Relaxed structures: amorphous SiO2/HfO2 with an oxide layer of 75% Cs and 25% P

Each slab has the added oxide between SiO2 below and HfO2 above. Learned potentials melted, quenched and relaxed it. DFT then relaxed only its middle, for up to 12 steps.

A slab (Cs6Hf24O104P2Si24), relaxed in r2SCAN:
160
Lattice="10.5 0 0 0 10.5 0 0 0 30" pbc="T T F"
O 8.038 7.598 5.058
O 1.297 8.131 5.143
O 9.515 9.741 5.08
O 1.598 0.231 5.308
O 1.614 5.299 5.26
O 8.597 4.931 5.443
O 6.602 9.758 5.537
O 2.584 2.646 5.557
Si 0.568 9.525 5.641
Si 8.099 9.102 5.687
O 4.185 0.449 6.018
Si 8.619 6.443 6.021
Si 1.216 6.733 5.984
Si 2.69 1.112 6.14
O 0.085 3.268 6.055
Si 1.607 3.85 6.065
O 10.165 6.702 6.423
Si 9.147 3.828 6.519
O 7.977 2.748 6.685
Si 5.559 10.349 6.676
O 2.138 6.81 7.319
O 8.351 9.051 7.299
O 0.426 9.484 7.267
O 6.371 1.012 7.423
O 7.773 6.522 7.394
O 2.039 4.202 7.583
O 2.243 1.185 7.71
O 9.152 0.88 7.885
Si 7.746 1.691 7.88
O 5.19 9.317 7.908
O 9.245 4.48 8.027
Si 9.56 9.828 8.055
Si 2.451 5.575 8.332
Si 8.066 5.465 8.575
O 4.051 5.562 8.577
O 6.657 4.666 8.654
Si 2.308 0.929 9.273
O 7.547 2.039 9.455
Si 5.308 5.033 9.492
Si 4.677 9.708 9.454
O 3.087 10.034 9.458
O 1.474 5.491 9.646
O 9.622 9.339 9.559
O 0.781 0.879 9.785
O 5.346 0.631 9.894
O 8.586 6.271 9.865
O 2.913 2.161 10.154
O 4.961 3.721 10.382
Si 6.733 1.122 10.528
O 5.785 6.124 10.577
O 4.949 8.665 10.649
O 10.471 3.227 10.753
Si 0.823 4.675 10.909
O 7.506 10.234 10.896
Si 9.024 9.691 11.004
Si 0.275 1.632 11.125
Si 9.019 6.628 11.387
O 9.726 0.519 11.703
Si 2.678 2.666 11.691
O 10.361 5.747 11.676
O 9.231 8.229 11.7
O 6.512 2.102 11.807
O 2.128 4.2 11.765
Si 5.372 3.254 11.892
Si 6.193 6.051 12.149
O 1.473 1.708 12.246
O 7.802 6.162 12.339
Si 4.594 8.573 12.281
O 4.038 2.588 12.547
O 5.819 4.562 12.727
O 3.121 8.695 12.723
O 5.386 7.231 12.855
O 5.502 9.83 13.005
P 6.735 10.144 13.937
O 7.707 9.03 13.972
Cs 0.721 9.36 14.001
Cs 8.368 3.053 15.99
O 9.563 0.287 16.085
Cs 3.882 0.429 16.391
Cs 2.929 3.818 16.448
Cs 3.237 7.346 16.496
Cs 8.944 7.487 16.544
P 0.139 0.357 17.13
O 0.924 1.691 17.122
O 5.789 2.278 17.084
O 0.921 5.803 17.135
O 1.057 9.597 17.074
O 10.145 0.27 18.645
O 8.606 2.238 18.704
O 9.575 3.358 18.652
O 4.346 4.794 18.768
O 4.885 0.249 18.939
Hf 6.238 2.058 18.908
O 7.367 0.249 19.015
O 2.208 7.593 19.022
O 4.883 7.582 18.988
O 10.173 7.616 19.006
O 1.784 3.939 19.114
O 6.975 4.094 19.138
Hf 0.932 5.922 19.051
O 7.388 7.463 19.061
O 2.129 0.497 19.222
Hf 0.892 2.186 19.395
Hf 0.945 9.201 19.421
Hf 5.966 5.818 19.515
Hf 6.099 9.187 19.553
O 4.641 2.405 20.248
O 9.81 5.512 20.282
Hf 8.72 0.536 20.536
Hf 8.549 3.853 20.469
Hf 3.439 4.112 20.469
Hf 8.8 7.424 20.536
Hf 3.623 0.589 20.567
Hf 3.522 7.513 20.617
O 10.013 2.127 20.823
O 9.928 9.341 20.762
O 2.157 5.817 20.929
O 7.369 2.139 21.04
O 2.232 2.273 21.017
O 7.435 5.747 21.047
O 4.718 5.795 21.044
O 2.175 9.182 21.039
O 4.694 9.257 20.972
O 7.439 9.185 21.06
O 3.324 0.483 22.682
O 8.575 0.483 22.687
O 3.322 3.983 22.684
O 8.574 3.983 22.688
O 3.324 7.483 22.681
O 8.576 7.482 22.687
O 0.796 0.483 22.875
O 6.046 0.483 22.879
O 0.794 3.984 22.879
O 6.044 3.981 22.878
O 0.795 7.484 22.878
O 6.048 7.482 22.878
Hf 1.91 2.234 23.166
Hf 7.162 2.233 23.171
Hf 1.91 5.734 23.165
Hf 7.161 5.731 23.169
Hf 1.911 9.233 23.163
Hf 7.162 9.232 23.168
Hf 4.574 0.481 24.268
Hf 9.827 0.481 24.27
Hf 4.573 3.98 24.269
Hf 9.824 3.982 24.273
Hf 4.575 7.481 24.266
Hf 9.825 7.483 24.271
O 3.279 2.235 24.641
O 8.531 2.235 24.646
O 3.278 5.737 24.64
O 8.529 5.734 24.645
O 3.28 9.236 24.638
O 8.53 9.235 24.644
O 0.472 2.231 24.692
O 5.721 2.232 24.696
O 0.472 5.733 24.693
O 5.719 5.731 24.691
O 0.473 9.233 24.691
O 5.721 9.231 24.691

A slab (Cs6Hf24O104P2Si24), relaxed in r2SCAN:
160
Lattice="10.5 0 0 0 10.5 0 0 0 30" pbc="T T F"
O 3.55 8.438 5.042
O 6.117 7.909 5.104
O 0.806 8.001 5.237
O 8.722 7.001 5.275
O 2.307 5.9 5.483
O 5.354 0.035 5.701
O 6.654 5.325 5.745
Si 2.321 7.546 5.664
Si 4.986 8.916 5.729
Si 7.18 6.887 5.834
O 6.625 2.439 6.106
Si 10.06 7.42 6.141
Si 6.469 0.862 6.626
O 7.717 10.283 6.57
O 0.992 3.598 6.677
Si 6.401 3.985 6.687
Si 1.484 5.181 6.732
O 0.138 6.085 6.902
O 9.618 8.591 7.192
O 4.889 4.062 7.257
O 7.299 7.582 7.32
O 2.421 7.739 7.279
O 4.834 8.659 7.335
Si 8.091 9.01 7.557
O 7.447 4.266 7.886
Si 1.266 2.675 8.012
O 2.571 5.163 7.958
O 0.709 1.144 8.125
O 8.851 1.981 8.148
Si 3.432 8.661 8.129
O 2.777 10.134 8.122
O 2.889 2.609 8.203
O 6.251 1.048 8.251
Si 3.678 4.028 8.323
Si 8.373 3.285 8.739
O 7.837 9.511 9.069
Si 1.41 10.483 9.054
O 0.58 3.515 9.255
O 0.764 8.972 9.315
Si 6.869 0.235 9.49
O 3.759 8.082 9.598
O 4.332 4.418 9.755
O 8.458 3.899 10.203
O 5.601 10.147 10.291
O 7.606 1.231 10.526
O 1.381 0.528 10.601
Si 0.54 8.397 10.83
Si 0.817 3.368 10.856
O 10.13 7.056 10.943
O 2.377 3.005 11.038
Si 4.763 4.98 11.194
Si 3.562 7.908 11.176
O 6.366 5.095 11.289
O 1.994 8.014 11.512
O 10.402 2.249 11.555
Si 7.726 4.281 11.594
O 0.638 4.76 11.629
O 4.115 6.419 11.58
O 10.266 9.513 11.696
O 4.139 1.238 11.797
Si 5.079 10.433 11.786
Si 0.123 0.621 11.928
Si 7.671 1.311 12.147
O 4.369 8.999 12.117
Si 3.389 2.597 12.187
Si 10.203 5.971 12.189
O 4.363 3.893 12.354
O 8.69 5.29 12.375
O 7.43 2.918 12.459
O 6.391 0.381 12.691
O 9.021 0.731 12.74
O 1.03 0.59 13.336
Cs 7.959 8.215 13.475
O 2.675 2.422 13.647
O 0.122 6.544 13.58
P 2.151 1.044 14.307
O 3.256 0.071 14.419
Cs 2.753 6.24 14.472
Cs 9.826 3.668 14.988
Cs 5.656 2.567 15.217
O 1.509 1.493 15.627
O 7.181 7.24 16.049
O 2.673 4.085 16.544
O 8.265 1.854 16.597
Cs 4.983 9.263 16.56
O 5.388 4.783 16.944
Cs 9.865 8.415 17.055
O 4.044 1.454 17.325
Hf 2.349 2.37 17.368
Hf 6.943 5.979 17.396
O 8.931 5.244 17.504
P 7.823 1.654 18.012
Hf 3.674 5.172 18.04
O 6.753 0.567 18.186
O 4.898 6.84 18.257
O 1.754 6.197 18.389
O 7.026 2.929 18.57
O 1.112 3.326 18.777
O 3.712 3.328 18.933
O 1.431 0.119 18.956
O 9.044 1.401 18.957
Hf 10.26 4.994 18.956
Hf 5.025 1.473 19.196
O 7.275 6.861 19.201
O 4.436 10.148 19.316
O 10.078 6.816 19.835
O 8.957 9.337 20.033
Hf 10.314 0.269 20.094
O 9.068 4.125 20.208
O 3.534 5.539 20.174
Hf 5.154 6.986 20.226
Hf 1.802 6.893 20.337
O 3.448 8.127 20.44
Hf 2.297 3.306 20.503
Hf 7.259 3.594 20.545
Hf 2.822 10.126 20.459
O 3.445 1.586 20.632
Hf 8.311 7.645 20.635
O 6.217 1.905 20.889
O 1.103 5.033 20.949
O 6.171 5.201 20.944
O 1.052 8.904 20.928
O 0.848 1.76 21.026
O 6.341 8.4 21.024
O 2.301 3.448 22.611
O 7.55 3.446 22.609
O 2.302 6.937 22.609
O 7.55 6.943 22.609
O 2.304 10.438 22.605
O 7.556 10.44 22.609
O 5.021 3.443 22.803
O 10.271 3.441 22.8
O 5.022 6.94 22.806
O 10.272 6.94 22.8
O 5.027 10.439 22.798
O 10.276 10.441 22.808
Hf 0.888 1.692 23.09
Hf 6.139 1.693 23.085
Hf 0.891 5.192 23.092
Hf 6.14 5.192 23.092
Hf 0.891 8.69 23.087
Hf 6.143 8.69 23.091
Hf 3.553 3.441 24.196
Hf 8.802 3.441 24.194
Hf 3.553 6.939 24.197
Hf 8.804 6.94 24.195
Hf 3.556 10.438 24.189
Hf 8.803 10.44 24.196
O 2.256 1.693 24.561
O 4.698 1.688 24.61
O 7.504 1.695 24.562
O 9.947 1.692 24.619
O 2.257 5.198 24.57
O 4.702 5.188 24.621
O 7.508 5.198 24.567
O 9.951 5.188 24.617
O 2.26 8.691 24.56
O 4.703 8.692 24.618
O 7.51 8.693 24.566
O 9.953 8.688 24.617

A slab (Cs6Hf24O104P2Si24), relaxed in r2SCAN:
160
Lattice="10.5 0 0 0 10.5 0 0 0 31" pbc="T T F"
O 10.174 3.996 5.483
O 0.719 6.55 5.551
O 10.313 9.225 5.644
O 7.575 3.194 5.785
O 9.475 1.37 5.875
O 2.319 4.42 5.862
O 6.128 1.006 5.961
O 4.923 3.544 6.136
Si 0.816 5 6.115
Si 9.132 2.937 6.192
Si 0.765 8.012 6.255
O 2.261 8.677 6.315
O 4.152 6.164 6.404
Si 10.264 0.127 6.528
Si 6.217 2.586 6.462
O 5.412 8.695 6.538
Si 3.755 4.588 6.635
O 3.888 0.28 6.715
O 1.303 0.606 6.744
Si 5.433 10.312 6.856
Si 2.505 10.096 7.117
Si 4.936 7.294 7.28
O 0.504 5.069 7.713
O 6.242 6.45 7.728
O 9.269 3.171 7.796
O 0.287 7.834 7.799
O 9.679 10.195 7.991
O 6.409 2.52 8.087
O 8.171 8.088 8.149
O 3.454 4.271 8.198
O 6.099 10.469 8.338
Si 9.619 8.668 8.549
Si 9.75 4.507 8.581
O 4.032 7.667 8.585
O 8.523 5.543 8.707
Si 7.463 6.754 8.72
O 2.544 9.824 8.709
Si 6.594 1.3 9.149
Si 3.49 3.478 9.615
Si 3.293 8.689 9.597
O 8.104 1.165 9.768
O 2.007 2.938 10.085
O 10.214 4.236 10.088
O 9.8 8.423 10.115
O 6.854 7.044 10.182
O 5.661 1.588 10.436
O 4.38 9.445 10.53
O 4.357 4.405 10.64
O 2.275 7.909 10.585
Si 0.672 3.3 10.991
Si 8.772 1.17 11.27
O 10.188 2.001 11.34
Si 9.508 8.648 11.686
Si 6.803 7.096 11.795
O 8.986 10.168 11.825
Si 5.962 1.647 12.038
Si 4.641 9.359 12.126
O 7.579 1.711 12.248
Si 4.938 4.539 12.181
O 6.179 5.637 12.243
O 8.345 7.587 12.22
Si 1.953 7.977 12.195
O 1.246 4.046 12.271
O 5.8 8.247 12.356
O 0.457 8.61 12.415
O 5.423 3.04 12.623
O 5.197 0.319 12.655
O 3.192 8.928 12.791
O 1.845 6.549 12.857
O 3.702 4.875 13.112
Si 2.078 5.015 13.389
Cs 1.887 1.494 14.37
O 1.62 4.581 14.797
Cs 9.312 4.084 15.88
Cs 7.934 9.107 15.852
O 5.632 7.356 16.13
O 0.235 10.033 16.14
O 0.717 1.923 16.78
P 0.061 0.621 17.196
Cs 3.501 9.461 17.325
O 9.018 0.86 17.461
O 6.884 3.23 17.535
P 5.995 6.795 17.477
O 7.534 6.502 17.662
O 5.397 5.437 17.885
Cs 2.887 3.929 18.034
O 0.662 0.098 18.549
Hf 7.559 1.807 18.63
O 5.568 7.824 18.581
O 9.033 3.82 18.679
Cs 10.379 7.497 18.688
O 6.02 0.575 18.784
Hf 7.16 4.74 18.984
O 0.977 5.319 20.051
O 3.466 6.054 20.144
O 3.661 2.042 20.201
O 6.763 2.986 20.243
O 8.689 5.674 20.223
O 9.073 9.55 20.217
O 8.934 1.881 20.261
O 0.908 2.39 20.323
O 3.955 9.287 20.306
Hf 10.43 0.542 20.437
Hf 4.91 0.584 20.503
Hf 10.112 4.016 20.462
Hf 4.931 7.265 20.494
O 6.167 5.616 20.63
O 6.617 7.91 21.544
O 6.608 0.472 21.642
O 1.419 7.671 21.587
O 1.398 0.259 21.704
Hf 2.243 5.774 21.683
Hf 2.455 2.379 21.788
Hf 8.007 9.315 21.841
Hf 7.746 2.165 21.867
Hf 7.732 6.099 21.862
Hf 2.616 9.154 21.93
O 1.128 4.052 22.141
O 8.762 4.016 22.205
O 3.613 4.037 22.304
O 3.928 7.51 22.338
O 3.86 0.585 22.353
O 9.129 0.611 22.362
O 9.012 7.582 22.366
O 2.615 2.309 23.973
O 7.865 2.311 23.978
O 2.606 5.795 23.976
O 7.856 5.795 23.978
O 2.613 9.299 23.975
O 7.865 9.299 23.976
O 5.14 2.304 24.171
O 10.389 2.301 24.168
O 5.132 5.803 24.177
O 10.383 5.797 24.172
O 5.135 9.3 24.172
O 10.389 9.296 24.165
Hf 9.276 0.548 24.458
Hf 4.024 0.554 24.46
Hf 9.266 4.048 24.464
Hf 4.019 4.052 24.463
Hf 9.271 7.546 24.46
Hf 4.019 7.551 24.463
Hf 1.356 2.3 25.556
Hf 6.607 2.303 25.56
Hf 1.351 5.796 25.56
Hf 6.603 5.801 25.564
Hf 1.355 9.296 25.556
Hf 6.605 9.3 25.558
O 2.647 0.552 25.924
O 7.899 0.553 25.925
O 2.643 4.049 25.934
O 7.893 4.052 25.939
O 2.643 7.548 25.931
O 7.895 7.548 25.929
O 0.208 0.546 25.983
O 5.459 0.552 25.986
O 0.201 4.047 25.99
O 5.452 4.052 25.992
O 0.204 7.549 25.988
O 5.454 7.555 25.993

A slab (Cs6Hf24O104P2Si24), relaxed in r2SCAN:
160
Lattice="10.5 0 0 0 10.5 0 0 0 31" pbc="T T F"
O 3.506 0.895 5.413
O 6.03 0.002 5.54
O 8.492 1.073 5.641
O 0.724 1.404 5.563
O 3.828 8.836 5.852
Si 4.524 10.298 6.076
Si 2.151 1.126 6.296
Si 9.848 1.529 6.42
O 1.508 7.546 6.413
Si 7.138 0.727 6.486
O 4.62 3.964 6.525
O 7.426 4.479 6.469
O 1.972 4.996 6.622
O 9.909 5.659 6.704
O 9.697 3.078 6.827
Si 2.565 8.672 6.896
O 1.912 10.171 7.018
O 6.497 2.115 7.057
Si 6.124 3.7 7.128
Si 0.924 6.165 7.088
O 2.488 2.455 7.192
Si 3.104 3.962 7.192
Si 8.919 4.444 7.175
O 4.598 0.019 7.714
O 9.974 0.565 7.734
O 7.571 10.186 7.669
O 3.237 8.404 8.371
Si 8.942 10.105 8.552
O 6.092 4.233 8.672
O 3.309 4.565 8.658
O 0.801 6.593 8.657
O 8.658 4.427 8.794
O 9.435 8.549 8.786
Si 4.135 9.627 8.999
Si 0.09 7.702 9.591
Si 7.339 4.215 9.723
O 5.412 9.105 9.766
O 3.104 10.495 9.854
O 8.522 0.015 10.078
Si 2.93 4.208 10.262
O 2.137 2.764 10.426
O 1.245 8.595 10.383
O 7.554 2.793 10.481
O 9.674 6.919 10.661
O 7.111 5.272 10.908
O 1.97 5.321 11.04
Si 2.372 9.603 11.006
O 4.294 4.024 11.169
Si 5.346 8.856 11.36
O 5.865 7.391 11.602
Si 8.105 10.178 11.62
O 1.623 0.265 11.822
Si 2.013 1.85 11.789
O 3.727 8.977 11.773
O 6.516 9.84 11.915
Si 7.691 2.545 12.079
Si 6.762 6.2 12.19
Si 9.495 7.427 12.187
O 9.098 9.021 12.203
O 8.268 1.076 12.416
O 3.497 1.911 12.469
O 0.674 2.387 12.547
Si 4.577 3.152 12.549
O 8.904 3.537 12.646
Si 1.541 5.817 12.569
O 6.163 2.726 12.658
O 8.203 6.665 12.811
O 0.51 7.11 12.761
O 0.57 4.682 13.27
O 5.782 5.586 13.289
O 2.939 6.12 13.309
P 10.292 3.333 13.433
O 4.107 3.898 13.902
Si 4.311 5.533 14.107
O 10.079 2.865 14.792
O 4.425 6.154 15.515
Cs 2.883 8.922 15.604
Cs 6.84 3.424 16.209
O 8.584 5.385 16.983
Cs 6.582 7.485 17.353
Cs 9.745 0.788 17.767
Cs 3.034 4.463 17.751
O 4.413 9.674 17.814
O 2.007 10.347 17.946
O 0.446 3.649 18.636
Hf 9.175 4.627 18.645
O 8.005 3.032 18.717
P 3.363 10.39 18.654
O 3.728 1.35 19.027
Cs 0.801 7.796 19.084
O 8.949 6.319 19.881
O 3.222 9.54 20.032
O 3.023 6.5 20.123
O 9.101 9.177 20.233
O 6.058 6.528 20.317
O 6.099 1.325 20.417
O 2.666 3.765 20.42
O 5.906 3.799 20.427
O 6.109 9.018 20.443
O 9.684 1.442 20.593
Hf 0.735 2.883 20.553
O 9.421 3.946 20.693
Hf 4.356 2.485 20.772
Hf 7.746 2.529 20.76
Hf 4.448 7.697 20.782
Hf 7.74 7.753 20.792
O 1.798 1.276 21.073
Hf 2.586 5.292 21.833
O 0.82 6.322 21.796
Hf 9.465 10.309 21.826
Hf 6.076 10.442 21.914
Hf 6.041 5.138 21.952
Hf 9.613 5.392 22.023
Hf 2.592 10.278 21.984
O 4.282 1.03 22.14
O 7.805 1.017 22.188
O 4.342 6.36 22.286
O 7.816 6.375 22.273
O 0.786 9.396 22.335
O 0.82 3.827 22.375
O 4.303 3.811 22.413
O 7.628 3.775 22.415
O 4.266 8.999 22.389
O 7.804 9.026 22.438
O 2.527 4.993 24.062
O 6.032 4.992 24.058
O 9.542 4.992 24.062
O 2.536 10.242 24.07
O 6.039 10.243 24.072
O 9.54 10.244 24.066
O 2.539 2.466 24.263
O 6.043 2.467 24.26
O 9.541 2.466 24.265
O 2.534 7.717 24.263
O 6.036 7.716 24.254
O 9.535 7.718 24.257
Hf 4.289 3.582 24.544
Hf 7.792 3.581 24.547
Hf 7.787 8.834 24.55
Hf 0.789 3.584 24.55
Hf 0.785 8.834 24.551
Hf 4.286 8.834 24.554
Hf 2.532 6.244 25.648
Hf 6.034 6.247 25.643
Hf 9.535 6.248 25.647
Hf 2.54 0.997 25.653
Hf 6.041 0.999 25.653
Hf 9.541 0.995 25.654
O 0.786 4.954 26.024
O 4.282 4.953 26.013
O 7.785 4.956 26.014
O 0.788 10.203 26.025
O 4.289 10.204 26.027
O 7.794 10.204 26.023
O 0.792 2.146 26.081
O 4.293 2.146 26.073
O 7.79 2.147 26.08
O 0.781 7.397 26.077
O 4.287 7.394 26.075
O 7.782 7.396 26.074

A slab (Cs6Hf24O104P2Si24), relaxed in r2SCAN:
160
Lattice="10.5 0 0 0 10.5 0 0 0 30" pbc="T T F"
O 4.682 3.587 5.024
O 3.889 1.062 5.108
O 7.399 4.626 5.136
O 5.248 6.187 5.101
O 4.439 8.883 5.198
O 0.279 1.008 5.541
O 2.062 2.992 5.461
Si 5.783 4.693 5.519
Si 3.622 2.554 5.747
O 9.86 3.636 5.712
O 8.658 9.953 5.797
O 9.553 6.292 5.87
Si 5.192 7.603 5.896
Si 4.602 10.347 5.905
Si 0.587 2.57 6.033
Si 8.778 4.847 6.036
O 6.201 0.14 6.073
O 6.732 8.081 6.173
O 0.325 8.695 6.308
Si 10.162 10.208 6.338
Si 7.301 9.563 6.576
Si 10.303 7.266 6.962
O 5.727 4.439 7.112
O 4.367 7.405 7.266
O 3.867 2.398 7.367
O 4.069 10.345 7.451
O 0.714 2.523 7.648
O 8.222 4.952 7.583
O 1.017 6.368 7.577
O 10.142 0.188 7.892
O 9.318 7.638 8.206
O 7.586 9.566 8.178
Si 6.739 4.906 8.269
Si 4.22 1.172 8.393
Si 10.347 1.604 8.659
Si 4.479 6.776 8.74
O 3.24 5.718 8.898
O 5.977 6.185 8.892
O 8.94 2.344 8.97
Si 1.635 5.966 9.024
O 5.69 1.346 9.094
Si 8.507 8.651 9.166
O 6.86 3.906 9.503
O 3.208 0.983 9.641
O 0.951 4.66 9.745
O 4.285 7.89 9.884
O 0.606 1.407 10.044
O 1.336 7.224 10.015
Si 8.144 3.164 10.115
O 7.536 7.871 10.221
O 9.489 9.48 10.177
Si 6.152 1.175 10.658
O 9.07 4.281 10.843
O 6.508 10.142 10.936
O 7.432 2.074 11.092
Si 3.471 0.75 11.231
Si 0.161 4.478 11.175
Si 4.118 8.183 11.466
Si 6.971 8.704 11.507
O 4.854 1.543 11.584
Si 0.708 1.559 11.643
Si 1.316 7.191 11.643
O 3.643 9.705 11.617
Si 9.718 9.46 11.799
O 0.487 3.122 12.007
O 2.23 1.277 12.095
O 0.583 5.782 12.056
O 2.899 7.277 12.1
O 5.624 7.997 12.111
O 0.425 8.432 12.173
O 10.178 0.461 12.27
O 8.285 8.986 12.454
Cs 5.416 4.708 13.241
Cs 5.635 0.989 15.025
O 5.651 6.016 15.403
O 5.647 3.574 15.823
O 5.769 8.727 16.32
P 5.665 4.97 16.535
Cs 8.572 7.502 16.628
Cs 2.416 3.071 16.741
Cs 2.862 7.553 16.657
Cs 8.835 2.976 16.764
O 0.434 5.252 17.311
O 4.367 5.12 17.383
O 6.97 5.11 17.364
O 7.01 0.07 17.456
P 5.758 9.633 17.513
O 4.39 10.394 17.529
O 5.888 9.01 18.945
O 2.075 1.304 19.162
O 9.276 1.293 19.176
Hf 0.425 5.347 19.247
O 2.321 6.531 19.173
O 9.044 6.524 19.177
O 2.218 4.028 19.258
O 9.133 4.02 19.254
O 5.676 6.461 19.342
O 2.101 9.293 19.283
O 9.255 9.287 19.284
O 5.681 3.899 19.409
O 5.666 1.016 19.548
Hf 7.568 0.149 19.615
Hf 3.767 0.172 19.613
Hf 3.978 5.287 19.602
Hf 7.381 5.283 19.599
Hf 0.424 0.077 19.747
Hf 9.228 2.746 20.808
Hf 2.12 2.755 20.808
O 0.434 6.824 20.832
Hf 2.191 7.859 20.757
Hf 5.696 7.856 20.818
Hf 9.176 7.861 20.761
Hf 5.675 2.587 20.866
O 7.542 1.57 21.044
O 0.429 1.524 21.127
O 3.801 1.576 21.051
O 3.94 6.78 21.093
O 7.43 6.771 21.091
O 4.024 9.327 21.127
O 0.424 4.077 21.197
O 7.373 9.327 21.175
O 3.894 4.073 21.273
O 7.463 4.071 21.272
O 0.432 9.311 21.295
O 2.179 2.929 22.925
O 5.678 2.929 22.924
O 9.173 2.931 22.927
O 2.189 8.179 22.921
O 5.69 8.179 22.925
O 9.184 8.181 22.922
O 2.182 0.208 23.115
O 5.683 0.207 23.122
O 9.182 0.211 23.118
O 2.183 5.458 23.119
O 5.685 5.458 23.121
O 9.184 5.459 23.12
Hf 0.432 4.345 23.407
Hf 3.933 4.345 23.405
Hf 7.432 4.344 23.409
Hf 0.432 9.596 23.4
Hf 3.932 9.595 23.405
Hf 7.433 9.594 23.408
Hf 2.179 1.68 24.508
Hf 5.679 1.682 24.51
Hf 9.179 1.681 24.512
Hf 2.186 6.932 24.507
Hf 5.687 6.932 24.511
Hf 9.186 6.932 24.508
O 0.431 0.533 24.932
O 3.927 0.537 24.93
O 7.431 0.534 24.936
O 0.425 2.976 24.881
O 3.928 2.979 24.882
O 7.423 2.976 24.885
O 0.436 5.786 24.935
O 3.934 5.788 24.93
O 7.437 5.784 24.936
O 0.435 8.228 24.874
O 3.937 8.23 24.882
O 7.438 8.228 24.884

A slab (Cs6Hf24O104P2Si24), relaxed in r2SCAN:
160
Lattice="10.5 0 0 0 10.5 0 0 0 30" pbc="T T F"
O 6.951 3.549 5.029
O 6.337 0.711 5.099
O 4.456 2.57 5.4
O 8.089 6.135 5.355
O 9.718 8.455 5.412
Si 6.037 2.273 5.541
O 7.079 8.586 5.581
O 1.895 8.942 5.563
O 0.237 0.528 5.706
Si 8.378 7.651 5.947
O 2.039 2.406 6.036
Si 7.242 4.876 6.001
Si 0.393 9.435 6.005
Si 6.135 9.835 6.02
O 3.613 6.975 6.091
O 4.548 9.423 6.071
O 5.799 5.492 6.395
Si 3.227 8.515 6.418
O 9.952 2.892 6.527
Si 0.662 1.818 6.612
Si 3.451 2.865 6.655
O 3.433 4.455 6.937
Si 4.321 5.8 6.961
O 6.229 2.314 7.138
O 8.01 4.345 7.346
O 8.595 7.397 7.534
O 6.647 10.227 7.518
O 0.296 9.447 7.618
Si 8.977 3.139 7.81
O 2.76 8.645 7.992
Si 6.831 1.205 8.139
O 3.767 2.085 8.073
O 0.946 1.65 8.223
O 8.358 1.677 8.241
O 4.397 6.359 8.458
Si 1.286 8.733 8.68
O 0.512 7.299 8.856
Si 9.353 7.357 8.963
O 9.811 3.386 9.204
O 5.903 1.251 9.467
Si 4.337 1.747 9.527
Si 0.71 2.6 9.506
O 8.987 5.937 9.641
O 1.783 3.792 9.721
O 8.863 8.546 9.949
O 3.295 0.671 10.088
Si 4.39 6.599 10.074
O 1.331 9.486 10.099
O 4.666 8.169 10.364
O 4.371 3.029 10.49
O 2.834 6.141 10.511
Si 1.915 0.297 10.835
O 0.844 1.556 10.759
Si 1.904 4.87 10.934
O 5.56 5.762 10.864
Si 9.242 5.643 11.205
O 0.34 5.148 11.44
Si 8.547 8.533 11.601
O 7.978 4.706 11.689
O 6.912 8.579 11.72
Cs 7.761 1.507 11.923
Si 5.273 8.647 11.851
O 9.157 7.035 12.033
Si 4.133 3.304 12.068
O 4.984 10.268 12.146
O 2.762 4.205 12.17
Si 6.414 5.271 12.217
O 9.266 9.65 12.442
O 2.297 10.465 12.371
O 5.526 3.908 12.632
O 3.885 1.976 12.925
O 4.466 7.846 12.929
Si 3.771 0.33 13.114
Cs 1.781 7.463 13.317
O 6.648 6.114 13.497
O 3.74 10.493 14.64
Cs 0.406 0.076 14.836
Cs 8.982 5.37 14.819
Cs 5.46 8.043 15.481
Cs 5.055 2.606 15.743
O 9.955 2.605 15.8
O 0.915 6.036 15.966
P 9.018 2.5 16.942
O 8.386 1.071 17.039
O 7.947 3.633 16.973
P 1.943 5.921 17.021
O 2.888 7.155 17.038
O 2.689 4.559 17.065
O 9.632 2.728 18.397
O 1.387 6.013 18.547
O 4.186 2.244 18.703
O 4.11 9.407 18.747
O 6.766 5.88 18.824
O 9.268 5.899 18.778
O 9.325 9.189 18.76
O 6.836 9.254 18.763
O 1.619 9.417 18.847
O 1.691 2.238 18.865
Hf 8.059 0.397 18.99
O 7.05 2.277 19.027
Hf 2.997 3.933 19.072
Hf 8.058 4.197 19.073
O 3.901 5.808 19.052
Hf 2.958 7.699 19.089
Hf 2.924 0.567 19.248
Hf 8.14 7.557 19.251
O 9.621 0.689 20.263
Hf 5.551 2.291 20.342
Hf 0.267 2.388 20.271
Hf 0.198 5.845 20.287
Hf 0.23 9.337 20.279
Hf 5.489 9.338 20.325
Hf 5.421 5.813 20.359
O 9.579 4.067 20.508
O 4.39 3.963 20.575
O 4.375 7.652 20.585
O 4.344 0.582 20.664
O 1.631 4.163 20.651
O 1.617 7.538 20.698
O 9.591 7.568 20.666
O 6.892 0.465 20.765
O 1.605 0.576 20.817
O 6.868 4.136 20.775
O 6.878 7.598 20.812
O 0.476 2.332 22.439
O 5.724 2.333 22.445
O 0.476 5.833 22.44
O 5.725 5.832 22.446
O 0.476 9.332 22.441
O 5.726 9.332 22.445
O 3.003 2.327 22.641
O 8.251 2.328 22.641
O 3.003 5.828 22.639
O 8.252 5.828 22.64
O 3.004 9.328 22.637
O 8.254 9.327 22.641
Hf 1.891 0.577 22.924
Hf 7.14 0.576 22.93
Hf 1.891 4.077 22.924
Hf 7.139 4.078 22.929
Hf 1.89 7.577 22.923
Hf 7.14 7.577 22.929
Hf 4.476 2.326 24.03
Hf 9.728 2.327 24.024
Hf 4.475 5.827 24.029
Hf 9.727 5.827 24.026
Hf 4.475 9.326 24.028
Hf 9.728 9.326 24.027
O 0.523 0.581 24.397
O 5.771 0.579 24.402
O 0.523 4.079 24.396
O 5.772 4.079 24.403
O 0.524 7.58 24.398
O 5.771 7.58 24.403
O 3.331 0.577 24.452
O 8.583 0.577 24.453
O 3.33 4.078 24.451
O 8.583 4.078 24.451
O 3.33 7.577 24.451
O 8.582 7.576 24.454
